Relaxed structures from a DFT study of the (11-24) twin boundary in WC-type WC

They can include metastable forms and reference structures, such as a clean host or a free molecule. Learned potentials proposed many of the starting structures, and made any amorphous part.

One form of the boundary (40 C and 40 W atoms), relaxed in r2SCAN:
80
Lattice="5.0449 0 0 0 6.4789 0 0 0 26.061" pbc="T T T"
C 1.354 2.27 0.021
W 4.718 5.517 0.015
W 2.197 0.344 0.658
C 3.875 3.582 0.654
W 4.721 1.651 1.303
C 1.36 4.899 1.289
W 2.191 2.96 1.935
C 3.875 6.209 1.934
W 4.714 4.268 2.547
C 1.377 1.04 2.574
C 3.89 2.345 3.205
W 2.199 5.59 3.216
C 1.333 3.644 3.841
W 4.743 0.394 3.872
C 3.844 4.967 4.319
W 2.224 1.707 4.48
W 4.65 3.217 5.153
C 1.465 6.306 5.244
C 3.82 1.152 5.614
W 2.106 4.314 5.733
W 0.416 1.074 6.698
C 3.747 4.392 6.817
C 1.058 3.066 7.186
W 2.918 6.456 7.278
W 0.298 4.947 7.95
C 3.723 1.727 8.111
C 1.19 0.404 8.589
W 2.824 3.634 8.559
W 0.324 2.35 9.215
C 3.677 5.584 9.225
W 2.853 1.029 9.884
C 1.146 4.279 9.857
C 3.693 2.969 10.497
W 0.331 6.2 10.495
C 1.162 1.66 11.141
W 2.846 4.89 11.128
C 3.692 0.343 11.777
W 0.326 3.584 11.773
W 2.85 2.277 12.416
C 1.169 5.51 12.409
W 0.327 0.962 13.045
C 3.691 4.208 13.052
C 1.17 2.896 13.684
W 2.848 6.135 13.688
C 3.685 1.58 14.32
W 0.324 4.828 14.333
C 1.17 0.27 14.964
W 2.854 3.519 14.966
W 0.331 2.21 15.577
C 3.668 5.439 15.604
W 2.846 0.889 16.246
C 1.155 4.134 16.236
C 3.712 2.835 16.872
W 0.301 6.085 16.902
C 1.201 1.512 17.35
W 2.82 4.772 17.511
W 0.395 3.262 18.183
C 3.58 0.173 18.275
C 1.225 5.327 18.644
W 2.939 2.165 18.763
W 4.629 5.405 19.728
C 1.298 2.087 19.847
C 3.987 3.412 20.217
W 2.127 0.023 20.308
W 4.747 1.532 20.981
C 1.321 4.752 21.142
W 2.221 2.845 21.589
C 3.855 6.075 21.62
W 4.721 4.129 22.246
C 1.368 0.894 22.256
C 3.899 2.2 22.887
W 2.191 5.45 22.914
W 4.714 0.279 23.526
C 1.352 3.51 23.528
W 2.199 1.589 24.159
C 3.883 4.819 24.172
W 4.719 2.895 24.803
C 1.353 6.136 24.807
C 3.876 0.969 25.44
W 2.195 4.202 25.446

One form of the boundary (40 C and 40 W atoms), relaxed in r2SCAN:
80
Lattice="5.0449 0 0 0 6.4789 0 0 0 25.7113" pbc="T T T"
C 4.158 0.966 0.028
W 2.468 4.205 0.038
C 1.636 2.274 0.676
W 4.991 5.513 0.667
W 2.471 0.342 1.304
C 4.157 3.584 1.313
W 4.993 1.655 1.95
C 1.628 4.884 1.948
W 2.476 2.96 2.595
C 4.146 6.201 2.574
C 1.632 1.042 3.215
W 4.996 4.276 3.215
C 4.167 2.336 3.873
W 2.443 5.594 3.856
W 5.036 0.427 4.475
C 1.619 3.629 4.519
C 4.097 5.018 5.079
W 2.556 1.691 5.17
W 4.956 3.206 5.809
C 1.682 6.348 5.79
W 2.522 4.185 6.388
C 4.338 5.497 6.437
C 3.229 2.257 7.123
W 0.001 0.945 7.172
C 0.84 3.109 7.77
W 2.611 6.445 7.751
W 5.012 4.931 8.39
C 3.47 1.779 8.481
C 0.903 0.39 9.041
W 2.531 3.666 9.085
W 0.079 2.355 9.704
C 3.4 5.575 9.687
W 2.571 1.037 10.345
C 0.89 4.282 10.345
C 3.421 2.962 10.986
W 0.046 6.2 10.965
C 0.895 1.644 11.612
W 2.574 4.894 11.61
C 3.41 0.345 12.247
W 0.051 3.581 12.256
W 2.577 2.274 12.893
C 0.887 5.513 12.883
W 0.054 0.965 13.522
C 3.409 4.205 13.532
C 0.887 2.895 14.168
W 2.574 6.137 14.16
C 3.417 1.595 14.803
W 0.052 4.824 14.806
C 0.898 0.278 15.429
W 2.568 3.518 15.45
W 0.049 2.203 16.07
C 3.413 5.437 16.071
W 2.601 0.885 16.711
C 0.878 4.143 16.728
W 0.009 6.052 17.33
C 3.426 2.85 17.375
C 0.948 1.46 17.934
W 2.489 4.787 18.026
C 3.363 0.131 18.646
W 0.088 3.273 18.665
W 2.523 2.294 19.243
C 0.707 0.982 19.293
C 1.815 4.221 19.978
W 5.044 5.534 20.028
W 2.434 0.033 20.606
C 4.205 3.37 20.625
W 0.033 1.548 21.245
C 1.575 4.7 21.337
W 2.514 2.813 21.941
C 4.142 6.089 21.896
C 1.645 0.904 22.543
W 4.966 4.124 22.56
C 4.155 2.197 23.2
W 2.474 5.442 23.201
W 4.999 0.279 23.821
C 1.624 3.517 23.842
W 2.471 1.585 24.466
C 4.15 4.835 24.468
W 4.993 2.897 25.111
C 1.635 6.134 25.103

One form of the boundary (38 C and 38 W atoms), relaxed in r2SCAN:
76
Lattice="5.0449 0 0 0 6.4789 0 0 0 24.9019" pbc="T T T"
C 4.187 2.93 0.638
W 2.5 6.162 0.634
W 5.025 0.995 1.273
C 1.654 4.244 1.273
W 2.496 2.311 1.886
C 4.186 5.54 1.926
C 1.655 0.384 2.512
W 5.018 3.614 2.57
C 4.208 1.683 3.157
W 2.492 4.93 3.195
C 1.633 2.996 3.809
W 5.035 6.238 3.875
W 2.549 1.08 4.332
C 4.169 4.294 4.429
C 1.69 5.739 5.124
W 5.011 2.415 5.303
C 4.191 0.508 5.641
W 2.563 3.586 5.587
C 0.853 3.747 6.799
W 2.482 0.347 6.853
W 0.034 5.655 7.137
C 3.354 2.499 7.316
C 0.876 1.054 8.012
W 2.496 4.319 8.108
W 0.01 2.999 8.566
C 3.412 6.235 8.632
W 2.553 1.691 9.245
C 0.837 4.923 9.284
W 0.027 0.374 9.87
C 3.389 3.624 9.929
C 0.859 2.3 10.515
W 2.549 5.55 10.554
C 3.391 1.005 11.168
W 0.019 4.235 11.168
W 2.545 2.923 11.806
C 0.858 6.17 11.802
W 0.024 1.62 12.446
C 3.388 4.859 12.446
W 2.545 0.317 13.085
C 0.858 3.549 13.089
C 3.391 2.235 13.724
W 0.019 5.484 13.724
W 2.549 4.168 14.337
C 0.859 0.939 14.377
W 0.027 2.865 15.021
C 3.389 6.094 14.963
W 2.553 1.549 15.646
C 0.837 4.796 15.608
W 0.01 0.241 16.326
C 3.412 3.483 16.26
W 2.496 5.399 16.783
C 0.876 2.185 16.879
C 3.354 0.74 17.575
W 0.034 4.064 17.754
W 2.482 2.893 18.038
C 0.853 5.971 18.092
C 4.191 2.731 19.25
W 2.563 6.132 19.304
W 5.011 0.824 19.588
C 1.69 3.98 19.767
C 4.169 5.424 20.463
W 2.549 2.16 20.559
W 5.035 3.48 21.017
C 1.633 0.244 21.083
C 4.208 1.556 21.735
W 2.492 4.788 21.696
W 5.018 6.104 22.321
C 1.655 2.855 22.379
W 2.496 0.929 23.005
C 4.186 4.178 22.966
W 5.025 2.244 23.619
C 1.654 5.474 23.619
C 4.187 0.309 24.253
W 2.5 3.556 24.257
C 1.657 1.62 24.897
W 5.021 4.859 24.897

One form of the boundary (76 C and 76 W atoms), relaxed in r2SCAN:
152
Lattice="10.0898 0 0 0 6.4789 0 0 0 24.8545" pbc="T T T"
C 7.628 1.028 0.439
W 5.947 4.249 0.449
C 2.588 1.021 0.477
W 0.906 4.254 0.486
C 0.063 2.337 1.101
C 5.096 2.322 1.086
W 3.413 5.563 1.114
W 8.472 5.565 1.092
W 0.899 0.394 1.74
W 5.935 0.391 1.707
C 7.636 3.659 1.709
C 2.6 3.635 1.761
C 5.115 4.933 2.34
W 3.428 1.701 2.42
W 8.464 1.728 2.359
C 0.082 4.962 2.392
C 7.613 6.274 2.94
W 5.946 2.984 2.988
W 0.92 2.991 3.065
C 2.57 6.263 3.075
C 0.01 1.104 3.515
C 5.094 1.074 3.546
W 3.436 4.304 3.668
W 8.497 4.347 3.651
C 7.66 2.428 4.224
W 5.84 5.674 4.209
C 2.672 2.415 4.408
W 0.891 5.862 4.373
C 5.053 3.705 4.755
C 10.08 3.757 4.813
W 8.375 0.52 4.881
W 3.56 0.41 4.954
C 7.539 5.195 5.314
W 6.686 3.427 5.852
W 1.648 3.668 5.876
C 10.045 0.5 6.01
C 2.388 5.653 6.339
W 4.104 2.596 6.416
W 9.29 2.528 6.558
C 7.518 5.662 6.67
W 1.588 1.049 7.124
W 6.585 1.027 7.195
C 5.052 4.278 7.289
C 10.069 4.318 7.313
W 4.146 6.205 7.701
C 7.515 2.939 7.793
C 2.461 2.981 7.774
W 9.197 6.222 7.812
C 4.935 1.662 8.396
C 10.033 1.696 8.438
W 1.635 4.926 8.409
W 6.664 4.892 8.449
C 2.459 0.363 9.032
C 7.496 0.372 9.065
W 4.148 3.592 9.062
W 9.198 3.604 9.101
W 1.632 2.292 9.695
W 6.66 2.283 9.703
C 4.978 5.532 9.683
C 10.041 5.533 9.718
W 4.141 0.978 10.312
W 9.189 0.984 10.348
C 2.457 4.225 10.329
C 7.504 4.22 10.363
C 4.984 2.909 10.967
C 10.032 2.909 10.985
W 1.624 6.153 10.968
W 6.667 6.153 10.984
C 2.47 1.598 11.597
C 7.508 1.601 11.623
W 4.144 4.845 11.601
W 9.189 4.842 11.629
C 4.991 0.298 12.236
W 1.623 3.53 12.246
C 10.027 0.293 12.256
W 6.669 3.535 12.266
W 4.143 2.229 12.877
W 9.184 2.225 12.913
C 2.462 5.451 12.866
C 7.502 5.458 12.904
W 1.618 0.913 13.519
W 6.677 0.916 13.541
C 10.026 4.142 13.528
C 4.994 4.157 13.514
C 2.453 2.82 14.137
W 4.155 6.088 14.134
C 7.489 2.844 14.188
W 9.191 6.085 14.168
C 4.975 1.546 14.767
C 10.008 1.517 14.819
W 1.626 4.751 14.786
W 6.662 4.778 14.848
C 2.476 0.205 15.368
W 4.144 3.495 15.416
C 7.52 0.216 15.502
W 9.17 3.488 15.492
C 10.08 5.375 15.942
C 4.996 5.405 15.973
W 1.592 2.132 16.078
W 6.654 2.175 16.095
W 4.25 0.805 16.636
C 2.43 4.051 16.651
W 9.199 0.616 16.8
C 7.418 4.064 16.836
C 0.01 2.722 17.24
C 5.037 2.774 17.183
W 1.715 5.959 17.309
W 6.529 6.069 17.381
C 2.551 1.284 17.741
W 8.442 2.81 18.303
W 3.404 3.051 18.28
C 0.045 5.979 18.437
C 7.702 0.826 18.767
W 5.985 3.883 18.843
W 0.8 3.951 18.986
C 2.572 0.817 19.097
W 8.502 5.43 19.552
W 3.505 5.452 19.622
C 0.02 2.161 19.741
C 5.037 2.201 19.717
W 5.944 0.274 20.128
W 0.893 0.257 20.24
C 2.575 3.54 20.22
C 7.629 3.498 20.201
W 8.455 1.553 20.836
C 5.155 4.817 20.823
W 3.426 1.587 20.876
C 0.056 4.782 20.865
W 0.892 2.875 21.528
W 5.942 2.887 21.49
C 2.593 6.107 21.492
C 7.631 6.116 21.459
C 0.048 0.946 22.145
C 5.112 0.946 22.11
W 3.43 4.196 22.131
W 8.458 4.187 22.122
W 5.949 5.501 22.739
C 2.586 2.259 22.79
C 7.633 2.254 22.756
W 0.901 5.495 22.775
W 3.423 0.326 23.411
W 8.465 0.326 23.395
C 0.057 3.57 23.412
C 5.105 3.57 23.395
W 5.945 1.634 24.028
C 7.62 4.881 24.025
W 0.9 1.637 24.056
C 2.582 4.877 24.05
W 3.421 2.944 24.693
W 8.466 2.949 24.673
C 0.062 6.186 24.683
C 5.099 6.181 24.663

The cleaved cell (40 C and 40 W atoms), relaxed in r2SCAN:
80
Lattice="5.0449 0 0 0 6.4789 0 0 0 38.7113" pbc="T T F"
C 4.268 6.149 6.371
W 0.327 1.14 7.021
C 0.82 3.125 7.576
W 2.724 6.344 7.557
W 0.049 4.931 8.101
C 3.462 1.682 8.21
W 2.56 3.609 8.734
C 0.901 0.402 8.81
C 3.418 5.536 9.409
W 0.048 2.347 9.45
C 0.9 4.259 10.046
W 2.594 1.009 10.079
C 3.401 2.951 10.684
W 0.062 6.177 10.692
C 0.9 1.641 11.349
W 2.577 4.871 11.321
C 3.429 0.321 11.971
W 0.053 3.571 11.975
W 2.581 2.258 12.613
C 0.903 5.49 12.606
W 0.063 0.948 13.244
C 3.414 4.187 13.252
C 0.895 2.879 13.89
W 2.582 6.119 13.879
C 3.423 1.578 14.522
W 0.058 4.807 14.527
C 0.905 0.261 15.15
W 2.574 3.502 15.171
W 0.055 2.186 15.79
C 3.418 5.42 15.791
W 2.607 0.868 16.431
C 0.883 4.127 16.449
C 3.43 2.833 17.095
W 0.013 6.036 17.05
C 0.952 1.444 17.654
W 2.494 4.77 17.746
C 3.367 0.114 18.366
W 0.092 3.256 18.386
C 0.711 0.966 19.012
W 2.526 2.278 18.963
C 1.817 4.205 19.699
W 0.002 5.517 19.748
W 2.436 0.016 20.326
C 4.206 3.353 20.345
W 0.034 1.531 20.966
C 1.576 4.683 21.058
C 4.143 6.073 21.617
W 2.515 2.797 21.661
C 1.645 0.887 22.262
W 4.966 4.108 22.28
C 4.155 2.18 22.92
W 2.473 5.426 22.921
W 4.999 0.262 23.54
C 1.622 3.5 23.561
W 2.47 1.568 24.185
C 4.15 4.817 24.189
W 4.991 2.88 24.832
C 1.633 6.119 24.821
C 4.158 0.947 25.459
W 2.465 4.188 25.467
C 1.625 2.25 26.105
W 4.992 5.498 26.098
W 2.475 0.332 26.736
C 4.144 3.56 26.74
W 4.996 1.632 27.39
C 1.628 4.881 27.363
W 2.466 2.937 28.019
C 4.172 6.19 28.027
W 4.979 4.248 28.633
C 1.627 1.02 28.666
C 4.154 2.296 29.303
W 2.48 5.586 29.261
C 1.627 3.642 29.901
W 5.013 0.37 29.977
C 4.111 4.922 30.501
W 2.479 1.691 30.61
C 1.708 6.364 31.136
W 4.849 3.105 31.155
W 2.201 4.379 31.691
C 3.305 2.91 32.341
